Relaxed structures: IrPdO4

In IrPdO4, a fraction x of the Pd atoms was replaced by Pt. Every composition used one cell of 12 atoms with 2 of these sites, and the atoms and the lattice relaxed.

IrPdO4 (Cmmm), spin-polarized, relaxed in vdW-DF (SIESTA) (doubtful):
{"group": "Cmmm", "cell": {"a": 6.493, "b": 6.564, "c": 3.255}, "sites": [["Ir", "2c", 0, 0.5, 0.5], ["O", "4h", 0.2035, 0, 0.5], ["O", "4i", 0, 0.3139, 0], ["Pd", "2a", 0, 0, 0]]}

Ir2PdPtO8 (Immm), relaxed in PBEsol (our DFT code):
{"group": "Immm", "cell": {"a": 6.337, "b": 6.359, "c": 6.362}, "sites": [["Ir", "4h", 0, 0.248, 0.5], ["O", "4e", 0.1883, 0.5, 0.5], ["O", "4f", 0.1877, 0, 0.5], ["O", "8l", 0, 0.2459, 0.1969], ["Pd", "2d", 0, 0.5, 0], ["Pt", "2a", 0, 0, 0]]}

Ir2PdPtO8 (Immm), relaxed in HSE06 (our DFT code):
{"group": "Immm", "cell": {"a": 6.218, "b": 6.375, "c": 6.377}, "sites": [["Ir", "4f", 0.2497, 0.5, 0], ["O", "4g", 0, 0.3087, 0], ["O", "4h", 0, 0.19, 0.5], ["O", "8m", 0.25, 0, 0.1939], ["Pd", "2b", 0, 0.5, 0.5], ["Pt", "2a", 0, 0, 0]]}

Ir2PdPtO8 (Immm), relaxed in vdW-DF (SIESTA):
{"group": "Immm", "cell": {"a": 6.499, "b": 6.517, "c": 6.521}, "sites": [["Ir", "4h", 0, 0.2529, 0.5], ["O", "4i", 0, 0, 0.3122], ["O", "4j", 0, 0.5, 0.3136], ["O", "8n", 0.1994, 0.2449, 0], ["Pd", "2d", 0, 0.5, 0], ["Pt", "2a", 0, 0, 0]]}

IrPtO4 (Cmmm), relaxed in vdW-DF (SIESTA):
{"group": "Cmmm", "cell": {"a": 6.486, "b": 6.517, "c": 3.256}, "sites": [["Ir", "2c", 0, 0.5, 0.5], ["O", "4g", 0.1881, 0.5, 0], ["O", "4j", 0, 0.1952, 0.5], ["Pt", "2a", 0, 0, 0]]}
